Relaxed structures: P63/mmc MnAs(10-10) on F-43m GaAs(100)

3 cells of MnAs(10-10) on 4 of GaAs(100), with [0001] along [001]; the film is strained by +0.8% and −0.6% in the plane and −0.1% along its normal. The learned potential PET-MAD placed the film on the substrate, for up to three pairs of terminations. DFT then relaxed up to 6 Å on each side of the interface, with the rest of the substrate held and the rest of the film rigid, and the same atoms of each slab alone.

The interface (56 As, 32 Ga and 24 Mn atoms), relaxed in r2SCAN+rVV10:
112
Lattice="3.9949 3.9949 0 -7.9899 7.9899 0 0 0 50.4" pbc="T T F"
As 0.002 5.972 7.569
As -3.993 9.967 7.569
Ga -1.498 5.989 9.354
Ga 1.494 5.989 9.361
Ga -5.493 9.984 9.354
Ga -2.501 9.984 9.361
As -1.999 3.994 10.681
As 1.998 3.991 10.682
As -5.993 7.989 10.681
As -1.997 7.986 10.682
Ga 0 0.022 12.114
Ga -3.995 4.017 12.114
Ga -0.001 3.974 12.113
Ga -3.996 7.969 12.113
As 0 1.997 13.529
As -3.995 5.992 13.529
As 0 5.992 13.529
As -3.995 9.987 13.529
Ga -1.998 1.998 14.941
Ga 1.997 1.998 14.941
Ga -5.992 5.992 14.941
Ga -1.998 5.992 14.941
As -1.998 3.995 16.354
As 1.997 3.995 16.354
As -5.992 7.99 16.354
As -1.998 7.99 16.354
Ga 0 0 17.766
Ga -3.995 3.995 17.766
Ga 0 3.995 17.766
Ga -3.995 7.99 17.766
As 0 1.997 19.179
As -3.995 5.992 19.179
As 0 5.992 19.179
As -3.995 9.987 19.179
Ga -1.998 1.998 20.591
Ga 1.998 1.997 20.591
Ga -5.992 5.992 20.591
Ga -1.998 5.992 20.591
As -1.998 3.995 22.003
As 1.997 3.995 22.003
As -5.992 7.99 22.003
As -1.998 7.99 22.003
Ga 0 0 23.416
Ga -3.995 3.995 23.416
Ga 0 3.995 23.416
Ga -3.995 7.99 23.416
As 0.068 1.976 24.795
As -4.048 6.005 24.816
As -0.032 6 24.792
As -3.964 9.979 24.889
Ga -1.962 2.004 26.084
Ga -2.052 6.121 26.195
Ga -5.982 9.938 26.306
Ga -1.973 9.872 26.377
As -2.025 4.017 27.427
As 1.882 4.067 27.533
As -6.026 7.93 27.802
As -2.19 7.907 27.835
Ga -0.13 4.328 28.897
Ga 0.016 7.792 28.851
Ga 3.819 4.13 28.957
As -0.267 2.285 30.116
As -3.391 5.822 30.065
Ga -5.012 7.648 30.075
As 0.171 6.028 30.747
As 2.997 3.219 31.125
As -2.572 8.823 31.071
Mn -1.52 1.654 32.078
Mn 0.604 3.56 32.066
Mn -4.186 4.419 32.059
Mn -2.118 6.385 32.056
Mn -6.732 6.999 32.259
Mn -4.763 9.012 32.276
As -1.795 4.014 33.1
As 0.852 1.284 33.234
As -4.418 6.702 33.253
As 1.525 4.659 34.229
As -1.127 7.342 34.227
As -3.778 9.995 34.367
Mn -2.784 3.001 35.29
Mn -0.808 5.006 35.291
Mn -0.148 0.345 35.371
Mn 1.859 2.333 35.355
Mn -5.438 5.663 35.369
Mn -3.44 7.657 35.385
As -0.463 2.668 36.423
As -3.126 5.331 36.423
As -5.789 7.994 36.423
As 2.867 3.334 37.501
As 0.203 5.997 37.501
As -2.46 8.66 37.501
Mn -1.461 1.669 38.578
Mn 0.536 3.667 38.578
Mn -4.125 4.332 38.578
Mn -2.127 6.33 38.578
Mn -6.788 6.996 38.578
Mn -4.79 8.993 38.578
As 0.869 1.336 39.655
As -1.794 3.999 39.655
As -4.457 6.663 39.655
As 1.535 4.665 40.733
As -1.128 7.329 40.733
As -3.792 9.992 40.733
Mn -0.13 0.337 41.81
Mn 1.868 2.335 41.81
Mn -2.793 3.001 41.81
Mn -0.795 4.998 41.81
Mn -5.456 5.664 41.81
Mn -3.459 7.662 41.81
As -0.463 2.668 42.888
As -3.126 5.331 42.888
As -5.789 7.994 42.888

The strained slab of P63/mmc MnAs(10-10) alone (24 As and 24 Mn atoms), relaxed in r2SCAN+rVV10:
48
Lattice="3.9949 3.9949 0 -7.9899 7.9899 0 0 0 25.6" pbc="T T F"
As 2.824 3.307 6.906
As 0.161 5.97 6.906
As -2.502 8.633 6.906
Mn -1.544 1.601 7.999
Mn 0.534 3.68 7.999
Mn -4.207 4.265 7.999
Mn -2.129 6.343 7.999
Mn -6.871 6.928 7.999
Mn -4.792 9.007 7.999
As 0.827 1.309 8.942
As -1.836 3.972 8.942
As -4.5 6.636 8.942
As 1.493 4.638 10.179
As -1.171 7.301 10.179
As -3.834 9.965 10.179
Mn -0.166 0.316 11.178
Mn 1.819 2.301 11.178
Mn -2.829 2.98 11.178
Mn -0.844 4.965 11.178
Mn -5.492 5.643 11.178
Mn -3.507 7.628 11.178
As -0.505 2.641 12.261
As -3.168 5.304 12.261
As -5.832 7.967 12.261
As 2.824 3.306 13.339
As 0.161 5.97 13.339
As -2.502 8.633 13.339
Mn -1.504 1.642 14.416
Mn 0.494 3.639 14.416
Mn -4.167 4.305 14.416
Mn -2.17 6.303 14.416
Mn -6.83 6.969 14.416
Mn -4.833 8.966 14.416
As 0.827 1.309 15.494
As -1.837 3.972 15.494
As -4.5 6.636 15.494
As 1.492 4.638 16.571
As -1.171 7.301 16.571
As -3.834 9.965 16.571
Mn -0.172 0.31 17.648
Mn 1.825 2.308 17.648
Mn -2.835 2.974 17.648
Mn -0.838 4.971 17.648
Mn -5.499 5.637 17.648
Mn -3.501 7.634 17.648
As -0.505 2.641 18.726
As -3.168 5.304 18.726
As -5.832 7.967 18.726

The interface (56 As, 32 Ga and 24 Mn atoms), relaxed in r2SCAN+rVV10:
112
Lattice="3.9949 3.9949 0 -7.9899 7.9899 0 0 0 48" pbc="T T F"
Ga 0.001 -0.001 7.039
Ga -3.994 3.994 7.039
As -0.006 2.286 7.133
As -0.003 5.702 7.133
As -4.001 6.281 7.133
As -3.998 9.697 7.133
Ga 1.994 1.995 8.641
Ga -2.001 5.99 8.641
Ga 1.993 5.991 8.64
Ga -2.002 9.986 8.64
As -2 3.992 10.088
As 1.999 3.991 10.087
As -5.995 7.987 10.088
As -1.996 7.986 10.087
Ga 0 0 11.496
Ga -3.995 3.995 11.496
Ga 0 3.995 11.496
Ga -3.995 7.99 11.496
As 0 1.997 12.908
As -3.995 5.992 12.908
As 0 5.992 12.908
As -3.995 9.987 12.908
Ga -1.998 1.998 14.321
Ga 1.997 1.998 14.321
Ga -5.992 5.992 14.321
Ga -1.998 5.992 14.321
As -1.998 3.995 15.733
As 1.997 3.995 15.733
As -5.992 7.99 15.733
As -1.998 7.99 15.733
Ga 0 0 17.146
Ga -3.995 3.995 17.146
Ga 0 3.995 17.146
Ga -3.995 7.99 17.146
As 0 1.997 18.558
As -3.995 5.992 18.558
As 0 5.992 18.558
As -3.995 9.987 18.558
Ga -1.998 1.998 19.971
Ga 1.998 1.997 19.971
Ga -5.992 5.992 19.971
Ga -1.998 5.992 19.971
As -1.998 3.995 21.383
As 1.997 3.995 21.383
As -5.992 7.99 21.383
As -1.998 7.99 21.383
Ga 0.01 3.945 22.759
Ga -4.008 4.025 22.787
Ga -3.996 8.016 22.805
Ga -3.988 11.964 22.826
As 0.046 5.959 24.086
As 0.072 1.989 24.23
As -4.024 6.03 24.215
As -3.949 9.976 24.294
Ga -1.982 2.077 25.527
Ga -1.932 5.883 25.468
Ga -5.938 9.876 25.727
Ga -5.952 6.052 25.782
As -2.517 3.985 26.91
As 1.706 4.066 26.926
As -1.934 7.81 26.954
As -6.199 8.029 27.307
Ga -0.457 4.301 28.019
Ga -3.996 7.623 28.258
As -0.662 7.34 29.117
As 2.344 4.664 29.216
As -3.178 9.818 29.351
Mn -2.047 3.136 29.985
Mn -7.243 8.294 30.01
Mn -4.783 5.728 30.22
Mn -0.001 5.064 30.38
Mn -5.331 10.412 30.476
Mn -2.761 7.654 30.558
As 0.277 2.662 31.237
As -2.406 5.327 31.297
As -5.082 8.036 31.384
As 1.009 6.112 32.391
As -1.654 8.755 32.498
As -4.286 11.439 32.478
Mn 1.316 3.737 33.439
Mn -0.684 1.76 33.482
Mn -3.329 4.394 33.51
Mn -1.341 6.386 33.467
Mn -4.012 9.073 33.517
Mn -6.002 7.072 33.553
As -1.002 4.075 34.575
As -3.666 6.739 34.575
As -6.329 9.402 34.575
As 2.327 4.741 35.653
As -0.337 7.405 35.653
As -3 10.068 35.653
Mn -2.001 3.077 36.73
Mn -0.004 5.074 36.73
Mn -4.664 5.74 36.73
Mn -2.667 7.737 36.73
Mn -7.328 8.403 36.73
Mn -5.33 10.401 36.73
As 0.329 2.744 37.808
As -2.334 5.407 37.808
As -4.997 8.07 37.808
As 0.995 6.073 38.885
As -1.668 8.736 38.885
As -4.331 11.4 38.885
Mn -0.669 1.745 39.963
Mn 1.328 3.743 39.963
Mn -3.333 4.408 39.963
Mn -1.335 6.406 39.963
Mn -5.996 7.072 39.963
Mn -3.999 9.069 39.963
As -1.002 4.075 41.04
As -3.666 6.739 41.04
As -6.329 9.402 41.04
